Relaxed structures from a DFT study of interstitial F at the coherent twin boundary on (111) in Rh (Fm-3m)

They can include metastable forms and reference structures, such as a clean host or a free molecule. Learned potentials proposed many of the starting structures, and made any amorphous part.

A guest at one site (FRh192), relaxed in r2SCAN:
193
Lattice="8.0634 -4.6554 0 0 9.3109 0 0 0 35.1183" pbc="T T T"
Rh 4.034 -2.328 0.013
Rh 6.722 -2.328 0.013
Rh -0.001 0 0.013
Rh 2.69 0 0.013
Rh 5.378 0 0.013
Rh 1.345 2.33 0.013
Rh 4.031 2.327 0.013
Rh 6.719 2.327 0.013
Rh 0 4.658 0.013
Rh 2.689 4.658 0.013
Rh 5.374 4.655 0.013
Rh 1.345 6.986 0.013
Rh 5.377 -3.104 2.202
Rh 1.345 -0.775 2.2
Rh 4.033 -0.776 2.202
Rh 6.721 -0.776 2.202
Rh 0.001 1.552 2.2
Rh 2.688 1.552 2.2
Rh 5.376 1.552 2.202
Rh 1.345 3.881 2.202
Rh 4.032 3.88 2.202
Rh 6.719 3.88 2.202
Rh 0 6.209 2.202
Rh 2.689 6.209 2.202
Rh 6.72 -3.879 4.391
Rh 2.688 -1.551 4.391
Rh 5.376 -1.551 4.392
Rh 1.345 0.776 4.391
Rh 4.032 0.777 4.391
Rh 6.72 0.776 4.391
Rh 0.001 3.104 4.391
Rh 2.688 3.104 4.391
Rh 5.376 3.104 4.392
Rh 1.345 5.432 4.392
Rh 4.032 5.432 4.391
Rh 0.001 7.76 4.391
Rh 4.033 -2.327 6.572
Rh 6.72 -2.327 6.572
Rh 0 0 6.572
Rh 2.689 0 6.572
Rh 5.376 0 6.572
Rh 1.345 2.328 6.572
Rh 4.032 2.328 6.572
Rh 6.72 2.328 6.572
Rh 0.001 4.656 6.572
Rh 2.688 4.656 6.572
Rh 5.376 4.656 6.572
Rh 1.345 6.984 6.572
Rh 5.376 -3.103 8.765
Rh 1.345 -0.775 8.765
Rh 4.032 -0.775 8.766
Rh 6.721 -0.775 8.765
Rh 0.001 1.552 8.765
Rh 2.688 1.552 8.765
Rh 5.376 1.552 8.765
Rh 1.345 3.88 8.766
Rh 4.032 3.88 8.765
Rh 6.72 3.88 8.766
Rh 0 6.208 8.765
Rh 2.689 6.208 8.765
Rh 4.032 -2.327 10.958
Rh 6.72 -2.327 10.958
Rh 0.001 0.001 10.958
Rh 2.688 0.001 10.958
Rh 5.377 0.001 10.958
Rh 1.345 2.328 10.958
Rh 4.033 2.329 10.958
Rh 6.72 2.328 10.958
Rh 0 4.656 10.958
Rh 2.689 4.656 10.958
Rh 5.376 4.656 10.958
Rh 1.345 6.983 10.958
Rh 6.72 -3.879 13.138
Rh 2.689 -1.551 13.138
Rh 5.376 -1.551 13.14
Rh 1.345 0.776 13.139
Rh 4.033 0.776 13.138
Rh 6.72 0.776 13.139
Rh 0.001 3.104 13.138
Rh 2.688 3.104 13.138
Rh 5.376 3.104 13.14
Rh 1.345 5.432 13.14
Rh 4.032 5.432 13.139
Rh 0 7.759 13.138
Rh 5.376 -3.104 15.33
Rh 1.345 -0.774 15.325
Rh 4.033 -0.776 15.33
Rh 6.72 -0.775 15.33
Rh 0.001 1.552 15.325
Rh 2.688 1.552 15.325
Rh 5.376 1.552 15.33
Rh 1.345 3.881 15.33
Rh 4.032 3.881 15.33
Rh 6.719 3.88 15.33
Rh 0 6.208 15.33
Rh 2.689 6.208 15.33
Rh 4.032 -2.327 17.521
Rh 6.728 -2.332 17.514
Rh 0.002 0.001 17.516
Rh 2.687 0.001 17.516
Rh 5.376 0.001 17.521
Rh 1.345 2.327 17.516
Rh 4.024 2.324 17.514
Rh 6.72 2.328 17.521
Rh 0 4.656 17.521
Rh 2.689 4.656 17.521
Rh 5.376 4.656 17.521
Rh 1.345 6.993 17.514
Rh 2.691 -1.551 19.706
Rh 5.388 -1.558 19.698
Rh 1.345 0.776 19.721
Rh 4.033 0.774 19.706
Rh 6.72 0.776 19.713
Rh 0.003 3.106 19.706
Rh 2.686 3.106 19.706
Rh 5.364 3.097 19.698
Rh 8.061 3.105 19.706
Rh 1.345 5.446 19.698
Rh 4.032 5.432 19.713
Rh 6.719 5.429 19.706
Rh 5.39 -3.111 21.904
Rh 1.345 -0.77 21.916
Rh 4.08 -0.803 21.852
Rh 6.734 -0.783 21.904
Rh 0.005 1.55 21.916
Rh 2.684 1.55 21.916
Rh 5.362 1.544 21.904
Rh 1.345 3.935 21.852
Rh 4.018 3.872 21.904
Rh 6.672 3.852 21.852
Rh 0.001 6.224 21.904
Rh 2.688 6.224 21.904
Rh 2.966 -0.159 24.012
Rh 1.345 2.648 24.012
Rh 7.787 4.496 24.012
Rh 6.743 -2.341 24.116
Rh 5.449 -0.017 24.107
Rh 8.043 0.072 24.107
Rh 4.009 2.315 24.116
Rh 6.669 2.274 24.107
Rh 5.304 4.638 24.107
Rh 2.71 4.728 24.107
Rh 4.084 6.93 24.107
Rh 1.345 7.011 24.116
F 1.345 0.776 24.698
Rh 5.388 -1.558 26.336
Rh 2.691 -1.538 26.341
Rh 4.022 0.768 26.341
Rh 6.72 0.776 26.343
Rh 0.013 3.1 26.341
Rh 2.676 3.1 26.341
Rh 5.364 3.097 26.336
Rh 8.062 3.117 26.341
Rh 1.345 5.446 26.336
Rh 4.032 5.432 26.343
Rh 6.73 5.423 26.341
Rh 1.345 0.776 26.696
Rh 6.723 -2.329 28.547
Rh 4.029 2.327 28.547
Rh 1.345 6.987 28.547
Rh 2.725 -0.02 28.632
Rh 5.382 0.001 28.553
Rh 8.061 0.006 28.553
Rh 6.717 2.323 28.553
Rh 1.345 2.37 28.632
Rh 8.028 4.635 28.632
Rh 2.691 4.661 28.553
Rh 5.37 4.656 28.553
Rh 4.035 6.978 28.553
Rh 5.375 -3.103 30.742
Rh 6.72 -0.774 30.742
Rh 5.377 1.552 30.742
Rh 4.032 3.881 30.742
Rh 0 6.207 30.742
Rh 2.689 6.207 30.742
Rh 8.057 -3.099 30.764
Rh 4.046 -0.783 30.763
Rh 2.695 1.556 30.764
Rh 1.345 3.896 30.763
Rh 6.706 3.872 30.763
Rh 1.345 8.528 30.764
Rh 2.691 -1.552 32.941
Rh 5.383 -1.555 32.947
Rh 1.345 0.776 32.947
Rh 4.034 0.775 32.941
Rh 6.72 0.776 32.938
Rh 0.001 3.107 32.941
Rh 2.688 3.107 32.941
Rh 5.369 3.1 32.947
Rh 8.062 3.103 32.941
Rh 1.345 5.44 32.947
Rh 4.032 5.432 32.938
Rh 6.718 5.43 32.941

A guest at one site (FRh192), relaxed in r2SCAN:
193
Lattice="8.0634 -4.6554 0 0 9.3109 0 0 0 35.1183" pbc="T T T"
Rh 4.032 -2.328 0.014
Rh 6.72 -2.327 0.014
Rh 0.002 0.001 0.014
Rh 2.688 0.001 0.013
Rh 5.375 0.001 0.014
Rh 1.345 2.328 0.013
Rh 4.032 2.328 0.013
Rh 6.72 2.328 0.014
Rh 0 4.656 0.014
Rh 2.688 4.655 0.014
Rh 5.377 4.656 0.014
Rh 1.345 6.983 0.014
Rh 5.376 -3.103 2.203
Rh 1.345 -0.775 2.203
Rh 4.032 -0.775 2.203
Rh 6.72 -0.776 2.202
Rh 0.001 1.552 2.203
Rh 2.688 1.552 2.201
Rh 5.376 1.552 2.203
Rh 1.345 3.88 2.203
Rh 4.032 3.88 2.203
Rh 6.72 3.88 2.202
Rh 0.001 6.207 2.203
Rh 2.688 6.208 2.202
Rh 6.72 -3.879 4.392
Rh 2.688 -1.552 4.392
Rh 5.376 -1.551 4.392
Rh 1.345 0.776 4.392
Rh 4.032 0.776 4.392
Rh 6.72 0.776 4.392
Rh 0 3.104 4.392
Rh 2.688 3.104 4.392
Rh 5.377 3.104 4.392
Rh 1.345 5.431 4.392
Rh 4.032 5.431 4.392
Rh 0.001 7.759 4.392
Rh 4.032 -2.328 6.573
Rh 6.72 -2.327 6.573
Rh 0.001 0 6.573
Rh 2.688 0 6.573
Rh 5.376 0 6.573
Rh 1.345 2.328 6.573
Rh 4.032 2.328 6.573
Rh 6.72 2.328 6.573
Rh 0 4.656 6.573
Rh 2.688 4.656 6.573
Rh 5.376 4.656 6.573
Rh 1.345 6.983 6.573
Rh 5.376 -3.103 8.765
Rh 1.345 -0.776 8.767
Rh 4.032 -0.776 8.767
Rh 6.72 -0.776 8.765
Rh 0.001 1.552 8.767
Rh 2.688 1.552 8.767
Rh 5.376 1.552 8.767
Rh 1.344 3.88 8.767
Rh 4.032 3.88 8.767
Rh 6.72 3.88 8.765
Rh 0.001 6.207 8.765
Rh 2.688 6.207 8.765
Rh 4.033 -2.327 10.958
Rh 6.721 -2.328 10.958
Rh 0 0 10.959
Rh 2.688 0 10.96
Rh 5.377 0 10.959
Rh 1.344 2.328 10.96
Rh 4.032 2.328 10.96
Rh 6.72 2.327 10.958
Rh 0.001 4.655 10.958
Rh 2.688 4.656 10.959
Rh 5.376 4.655 10.958
Rh 1.344 6.984 10.958
Rh 5.378 -1.553 13.14
Rh 2.688 -1.549 13.14
Rh 1.343 0.775 13.14
Rh 4.033 0.775 13.14
Rh 6.722 0.775 13.14
Rh 0.002 3.103 13.14
Rh 2.688 3.105 13.14
Rh 5.374 3.103 13.14
Rh 8.062 3.103 13.14
Rh 1.344 5.434 13.14
Rh 4.033 5.434 13.14
Rh 6.718 5.431 13.14
Rh 5.376 -3.103 15.335
Rh 8.062 -3.105 15.331
Rh 4.035 -0.777 15.331
Rh 6.727 -0.779 15.325
Rh 2.688 1.552 15.327
Rh 5.379 1.551 15.331
Rh 1.345 3.882 15.331
Rh 4.032 3.882 15.331
Rh 6.714 3.876 15.325
Rh 0.001 6.207 15.335
Rh 2.688 6.215 15.325
Rh 1.342 8.534 15.331
Rh 6.718 -2.326 17.529
Rh 2.688 -0.007 17.509
Rh 5.387 -0.006 17.51
Rh 8.062 0.001 17.529
Rh 1.339 2.331 17.509
Rh 4.038 2.331 17.509
Rh 6.722 2.329 17.529
Rh 8.053 4.649 17.51
Rh 2.688 4.668 17.51
Rh 5.378 4.657 17.529
Rh 1.345 6.981 17.529
Rh 4.032 6.981 17.529
Rh 1.308 0.755 19.649
Rh 4.069 0.755 19.649
Rh 2.688 3.146 19.649
Rh 6.716 -3.877 19.726
Rh 5.376 -1.556 19.726
Rh 8.061 -1.55 19.733
Rh 6.724 0.779 19.726
Rh 5.38 3.106 19.733
Rh 1.34 5.434 19.726
Rh 4.036 5.434 19.726
Rh 0.001 7.755 19.726
Rh 2.688 7.755 19.733
Rh 2.688 1.552 21.581
Rh 5.376 -3.103 21.929
Rh 1.352 -0.774 21.934
Rh 4.025 -0.774 21.934
Rh 6.71 -0.77 21.936
Rh 0.006 1.557 21.934
Rh 5.371 1.557 21.934
Rh 1.343 3.873 21.934
Rh 4.034 3.873 21.934
Rh 6.731 3.886 21.936
Rh 0.001 6.207 21.929
Rh 2.688 6.195 21.936
F 2.688 1.552 23.575
Rh 6.648 -2.312 24.144
Rh 0.021 0.012 24.141
Rh 5.356 0.012 24.141
Rh 8.015 0.055 24.144
Rh 6.792 2.343 24.144
Rh 2.688 4.632 24.141
Rh 5.426 4.71 24.144
Rh 1.322 6.913 24.144
Rh 4.055 6.913 24.144
Rh 2.688 -0.32 24.266
Rh 1.067 2.488 24.266
Rh 4.31 2.488 24.266
Rh 6.73 -3.866 26.366
Rh 5.36 -1.55 26.366
Rh 8.012 -1.522 26.427
Rh 1.346 0.777 26.359
Rh 4.03 0.777 26.359
Rh 6.711 0.79 26.366
Rh 2.688 3.102 26.359
Rh 5.428 3.134 26.427
Rh 1.338 5.417 26.366
Rh 4.039 5.417 26.366
Rh 2.688 7.699 26.427
Rh 0.017 7.761 26.366
Rh 6.715 -2.328 28.577
Rh 0.003 0.002 28.569
Rh 2.688 0.001 28.567
Rh 5.373 0.002 28.569
Rh 8.062 0.005 28.577
Rh 1.345 2.328 28.567
Rh 4.032 2.328 28.567
Rh 6.726 2.327 28.577
Rh 2.688 4.652 28.569
Rh 5.378 4.661 28.577
Rh 1.341 6.979 28.577
Rh 4.036 6.979 28.577
Rh 2.688 1.552 30.743
Rh 5.376 -3.103 30.762
Rh 8.062 -3.103 30.753
Rh 4.033 -0.778 30.753
Rh 6.716 -0.773 30.75
Rh 5.378 1.553 30.753
Rh 1.343 3.881 30.753
Rh 4.034 3.881 30.753
Rh 6.724 3.882 30.75
Rh 0.001 6.207 30.762
Rh 2.688 6.203 30.75
Rh 1.344 8.533 30.753
Rh 6.722 -3.88 32.946
Rh 2.688 -1.552 32.942
Rh 5.376 -1.55 32.946
Rh 1.346 0.777 32.939
Rh 4.031 0.777 32.939
Rh 6.719 0.775 32.946
Rh 0 3.104 32.942
Rh 2.688 3.103 32.939
Rh 5.377 3.104 32.942
Rh 1.346 5.431 32.946
Rh 4.031 5.431 32.946
Rh 0.001 7.761 32.946

A guest at one site (FRh192), relaxed in r2SCAN:
193
Lattice="8.0634 -4.6554 0 0 9.3109 0 0 0 35.1183" pbc="T T T"
Rh 8.061 -3.103 2.141
Rh 4.033 -0.778 2.144
Rh 2.689 1.552 2.141
Rh 1.343 3.881 2.144
Rh 6.717 3.878 2.144
Rh 1.343 8.532 2.141
Rh 6.72 -0.776 2.156
Rh 5.375 1.55 2.156
Rh 8.062 1.552 2.156
Rh 4.031 3.879 2.156
Rh 2.688 6.207 2.156
Rh 5.375 6.206 2.156
Rh 8.05 -1.544 4.33
Rh 1.343 0.775 4.321
Rh 4.046 0.782 4.33
Rh 6.719 0.775 4.347
Rh 2.701 3.112 4.33
Rh 8.062 3.087 4.33
Rh 4.031 5.431 4.347
Rh 6.705 5.438 4.33
Rh 2.688 7.742 4.33
Rh 5.371 -1.55 4.35
Rh 5.379 3.105 4.35
Rh 1.343 5.426 4.35
Rh 2.761 -0.043 6.41
Rh 1.343 2.412 6.41
Rh 7.99 4.612 6.41
Rh 5.381 0.01 6.546
Rh 8.051 -0.001 6.546
Rh 6.725 2.317 6.546
Rh 2.699 4.654 6.546
Rh 5.37 4.665 6.546
Rh 4.025 6.972 6.546
Rh 6.725 -2.332 6.557
Rh 4.025 2.323 6.557
Rh 1.343 6.99 6.557
F 1.343 0.775 8.124
Rh 4.001 -0.759 8.752
Rh 6.673 -0.735 8.779
Rh 8.05 1.49 8.779
Rh 5.434 1.571 8.779
Rh 1.343 3.844 8.752
Rh 4.078 3.92 8.779
Rh 6.749 3.896 8.752
Rh 2.7 6.146 8.779
Rh 5.316 6.226 8.779
Rh 7.804 -2.955 8.91
Rh 2.946 1.7 8.91
Rh 1.343 8.236 8.91
Rh 0.003 0.001 10.987
Rh 2.684 0.001 10.987
Rh 5.363 0.008 10.995
Rh 8.062 -0.015 10.995
Rh 1.343 2.323 10.987
Rh 6.732 2.334 10.995
Rh 2.688 4.64 10.995
Rh 5.388 4.663 10.995
Rh 4.018 6.989 10.995
Rh 6.674 -2.303 11.061
Rh 4.076 2.353 11.061
Rh 1.343 6.931 11.061
Rh 6.718 -3.878 13.194
Rh 8.06 -1.553 13.194
Rh 5.359 -1.543 13.201
Rh 1.343 0.775 13.177
Rh 4.032 0.778 13.194
Rh 6.719 0.775 13.178
Rh 2.69 3.103 13.194
Rh 5.391 3.112 13.201
Rh 1.343 5.413 13.201
Rh 4.031 5.431 13.178
Rh 0.001 7.756 13.194
Rh 2.686 7.756 13.194
Rh 1.343 -0.775 15.381
Rh 4.023 -0.772 15.387
Rh 6.718 -0.775 15.378
Rh 8.062 1.55 15.378
Rh 0.001 1.55 15.381
Rh 2.686 1.55 15.381
Rh 5.377 1.551 15.378
Rh 1.343 3.869 15.387
Rh 4.032 3.88 15.378
Rh 6.727 3.884 15.387
Rh 2.688 6.205 15.378
Rh 5.374 6.207 15.378
Rh 6.718 -2.328 17.569
Rh 0 0 17.572
Rh 2.686 0 17.572
Rh 5.376 0 17.569
Rh 8.062 -0.001 17.569
Rh 1.343 2.326 17.572
Rh 4.032 2.328 17.569
Rh 6.719 2.326 17.569
Rh 2.688 4.655 17.569
Rh 5.375 4.655 17.569
Rh 1.343 6.982 17.569
Rh 4.031 6.982 17.569
Rh 6.719 -3.88 19.759
Rh 5.375 -1.552 19.759
Rh 8.063 -1.552 19.759
Rh 1.343 0.775 19.759
Rh 4.032 0.776 19.759
Rh 6.719 0.775 19.759
Rh 2.688 3.103 19.759
Rh 5.375 3.103 19.759
Rh 1.343 5.431 19.759
Rh 4.031 5.431 19.759
Rh 0 7.758 19.759
Rh 2.687 7.758 19.759
Rh 1.343 -0.776 21.949
Rh 4.031 -0.776 21.949
Rh 6.719 -0.776 21.949
Rh 0 1.551 21.949
Rh 2.687 1.551 21.949
Rh 5.375 1.551 21.949
Rh 1.343 3.879 21.949
Rh 4.031 3.879 21.949
Rh 6.719 3.879 21.949
Rh -0.001 6.207 21.949
Rh 2.688 6.207 21.949
Rh 5.375 6.206 21.949
Rh 4.031 -2.328 24.13
Rh 6.719 -2.328 24.13
Rh 0 0 24.131
Rh 2.687 0 24.131
Rh 5.375 -0.001 24.13
Rh 1.343 2.327 24.131
Rh 4.032 2.327 24.13
Rh 6.719 2.327 24.13
Rh 0 4.655 24.13
Rh 2.687 4.655 24.13
Rh 5.375 4.655 24.13
Rh 1.343 6.982 24.13
Rh 5.375 -1.552 26.324
Rh 1.343 0.775 26.324
Rh 4.031 0.775 26.324
Rh 6.719 0.775 26.323
Rh -0.001 3.103 26.324
Rh 2.687 3.103 26.324
Rh 5.375 3.103 26.324
Rh 1.343 5.431 26.324
Rh 4.031 5.431 26.323
Rh 6.719 5.431 26.324
Rh -0.001 7.758 26.324
Rh 2.687 7.758 26.324
Rh 4.031 -2.328 28.517
Rh 6.719 -2.328 28.517
Rh 0 0 28.518
Rh 2.687 0 28.518
Rh 5.375 -0.001 28.517
Rh 1.343 2.326 28.518
Rh 4.031 2.327 28.517
Rh 6.719 2.327 28.517
Rh 0 4.655 28.517
Rh 2.687 4.655 28.517
Rh 5.375 4.655 28.517
Rh 1.343 6.983 28.517
Rh 5.375 -3.104 30.697
Rh 8.062 -3.104 30.7
Rh 4.031 -0.776 30.697
Rh 6.718 -0.776 30.697
Rh 2.688 1.552 30.7
Rh 5.376 1.552 30.697
Rh 1.343 3.879 30.697
Rh 4.032 3.879 30.697
Rh 6.719 3.879 30.697
Rh 0 6.206 30.697
Rh 2.687 6.206 30.697
Rh 1.343 8.533 30.7
Rh 6.719 -3.88 32.887
Rh 5.375 -1.552 32.889
Rh 8.063 -1.553 32.887
Rh 1.343 0.775 32.888
Rh 4.031 0.776 32.887
Rh 6.719 0.775 32.889
Rh 2.688 3.102 32.887
Rh 5.375 3.103 32.889
Rh 1.343 5.43 32.889
Rh 4.031 5.431 32.889
Rh 0 7.758 32.887
Rh 2.687 7.758 32.887
Rh 6.716 -2.326 35.08
Rh 2.688 -0.001 35.078
Rh 5.374 0.002 35.076
Rh 8.061 -0.003 35.076
Rh 1.343 2.328 35.078
Rh 4.035 2.329 35.08
Rh 6.722 2.327 35.076
Rh 2.689 4.652 35.076
Rh 5.377 4.657 35.076
Rh 8.063 4.655 35.078
Rh 1.343 6.978 35.08
Rh 4.028 6.983 35.076

A guest at one site (FRh192), relaxed in r2SCAN:
193
Lattice="8.0634 -4.6554 0 0 9.3109 0 0 0 35.1183" pbc="T T T"
Rh 4.032 -2.327 0.008
Rh 6.72 -2.328 0.008
Rh 0.001 0 0.008
Rh 2.688 0 0.008
Rh 5.376 0 0.008
Rh 1.344 2.328 0.008
Rh 4.032 2.328 0.008
Rh 6.72 2.328 0.008
Rh 0.001 4.655 0.008
Rh 2.688 4.655 0.008
Rh 5.376 4.656 0.008
Rh 1.344 6.983 0.008
Rh 5.376 -3.103 2.197
Rh 1.344 -0.776 2.197
Rh 4.032 -0.776 2.197
Rh 6.72 -0.776 2.197
Rh 0 1.552 2.197
Rh 2.689 1.552 2.197
Rh 5.376 1.552 2.197
Rh 1.344 3.879 2.197
Rh 4.033 3.88 2.197
Rh 6.72 3.88 2.197
Rh 0.001 6.207 2.197
Rh 2.688 6.207 2.197
Rh 6.72 -3.879 4.387
Rh 2.688 -1.551 4.387
Rh 5.376 -1.552 4.387
Rh 1.344 0.776 4.387
Rh 4.032 0.776 4.387
Rh 6.72 0.776 4.387
Rh 0.001 3.104 4.387
Rh 2.688 3.104 4.387
Rh 5.376 3.104 4.387
Rh 1.344 5.431 4.387
Rh 4.032 5.432 4.387
Rh 0.001 7.759 4.387
Rh 4.032 -2.328 6.568
Rh 6.72 -2.328 6.569
Rh 0 0 6.569
Rh 2.689 0 6.569
Rh 5.376 0 6.568
Rh 1.344 2.328 6.569
Rh 4.032 2.328 6.569
Rh 6.72 2.328 6.568
Rh 0.001 4.656 6.568
Rh 2.688 4.656 6.568
Rh 5.376 4.656 6.568
Rh 1.344 6.983 6.569
Rh 5.377 -3.103 8.761
Rh 1.344 -0.776 8.763
Rh 4.033 -0.776 8.762
Rh 6.72 -0.776 8.761
Rh 0.001 1.552 8.763
Rh 2.688 1.552 8.763
Rh 5.376 1.552 8.761
Rh 1.344 3.88 8.762
Rh 4.032 3.879 8.761
Rh 6.72 3.879 8.762
Rh 0.001 6.208 8.761
Rh 2.688 6.208 8.761
Rh 4.034 -2.329 10.955
Rh 6.722 -2.329 10.955
Rh 2.69 -0.001 10.955
Rh 5.378 0 10.955
Rh 1.344 2.33 10.955
Rh 4.03 2.327 10.955
Rh 6.719 2.327 10.955
Rh 0 4.658 10.955
Rh 2.689 4.658 10.955
Rh 5.374 4.655 10.955
Rh 8.063 4.655 10.955
Rh 1.344 6.986 10.955
Rh 2.691 -1.553 13.138
Rh 5.383 -1.555 13.132
Rh 1.344 0.776 13.133
Rh 4.035 0.775 13.138
Rh 6.72 0.776 13.141
Rh 0.001 3.107 13.138
Rh 2.688 3.107 13.138
Rh 5.37 3.1 13.132
Rh 8.062 3.103 13.138
Rh 1.344 5.439 13.132
Rh 4.032 5.432 13.141
Rh 6.718 5.43 13.138
Rh 5.375 -3.103 15.337
Rh 8.058 -3.1 15.317
Rh 4.044 -0.782 15.318
Rh 6.719 -0.775 15.337
Rh 2.694 1.555 15.317
Rh 5.378 1.553 15.337
Rh 1.344 3.893 15.318
Rh 4.034 3.88 15.337
Rh 6.709 3.873 15.318
Rh 0.001 6.206 15.337
Rh 2.688 6.206 15.337
Rh 1.344 8.528 15.317
Rh 6.717 -2.326 17.541
Rh 2.725 -0.021 17.456
Rh 5.381 0.002 17.534
Rh 8.06 0.003 17.534
Rh 4.036 2.33 17.541
Rh 6.72 2.323 17.534
Rh 1.344 2.37 17.456
Rh 8.028 4.635 17.456
Rh 2.692 4.658 17.534
Rh 5.372 4.657 17.534
Rh 1.344 6.98 17.541
Rh 4.033 6.979 17.534
Rh 1.344 0.776 19.389
Rh 6.724 -3.874 19.74
Rh 8.062 -1.558 19.74
Rh 5.367 -1.546 19.745
Rh 4.028 0.781 19.74
Rh 6.72 0.776 19.738
Rh 2.691 3.098 19.74
Rh 5.386 3.109 19.745
Rh 1.344 5.42 19.745
Rh 4.032 5.432 19.738
Rh 0.007 7.76 19.74
Rh 2.682 7.76 19.74
F 1.344 0.776 21.382
Rh 4.012 -0.764 21.959
Rh 6.672 -0.722 21.967
Rh 8.042 1.483 21.967
Rh 5.447 1.567 21.967
Rh 1.344 3.856 21.959
Rh 4.081 3.933 21.967
Rh 6.74 3.891 21.959
Rh 2.711 6.139 21.967
Rh 5.306 6.222 21.967
Rh 7.788 -2.944 22.071
Rh 2.964 1.711 22.071
Rh 1.344 8.217 22.071
Rh 4.02 -2.32 24.171
Rh 6.668 -2.298 24.224
Rh 0.006 0.003 24.154
Rh 2.683 0.003 24.154
Rh 5.363 0.007 24.171
Rh 1.344 2.321 24.154
Rh 6.733 2.336 24.171
Rh 4.084 2.358 24.224
Rh 0.001 4.641 24.171
Rh 2.688 4.641 24.171
Rh 5.389 4.663 24.171
Rh 1.344 6.924 24.224
Rh 6.722 -3.875 26.371
Rh 8.061 -1.556 26.371
Rh 5.359 -1.542 26.384
Rh 1.344 0.776 26.353
Rh 4.03 0.781 26.371
Rh 6.72 0.776 26.368
Rh 2.691 3.1 26.371
Rh 5.393 3.114 26.384
Rh 1.344 5.412 26.384
Rh 4.032 5.432 26.368
Rh 0.006 7.759 26.371
Rh 2.683 7.759 26.371
Rh 6.719 -2.327 28.567
Rh 0 0 28.559
Rh 2.689 0 28.559
Rh 5.377 0.004 28.567
Rh 8.061 -0.001 28.567
Rh 1.344 2.328 28.559
Rh 4.033 2.328 28.567
Rh 6.723 2.326 28.567
Rh 2.692 4.654 28.567
Rh 5.376 4.659 28.567
Rh 1.344 6.982 28.567
Rh 4.029 6.981 28.567
Rh 5.376 -3.103 30.749
Rh 1.344 -0.776 30.745
Rh 4.031 -0.775 30.746
Rh 6.719 -0.776 30.749
Rh 0.001 1.552 30.745
Rh 2.688 1.552 30.745
Rh 5.377 1.553 30.749
Rh 1.344 3.878 30.746
Rh 4.033 3.88 30.749
Rh 6.721 3.88 30.746
Rh 0.001 6.207 30.749
Rh 2.688 6.207 30.749
Rh 6.72 -3.879 32.937
Rh 2.688 -1.552 32.937
Rh 5.376 -1.551 32.937
Rh 1.344 0.776 32.936
Rh 4.032 0.776 32.937
Rh 6.72 0.776 32.938
Rh 0 3.103 32.937
Rh 2.689 3.103 32.937
Rh 5.377 3.104 32.937
Rh 1.344 5.431 32.937
Rh 4.032 5.432 32.938
Rh 0.001 7.759 32.937
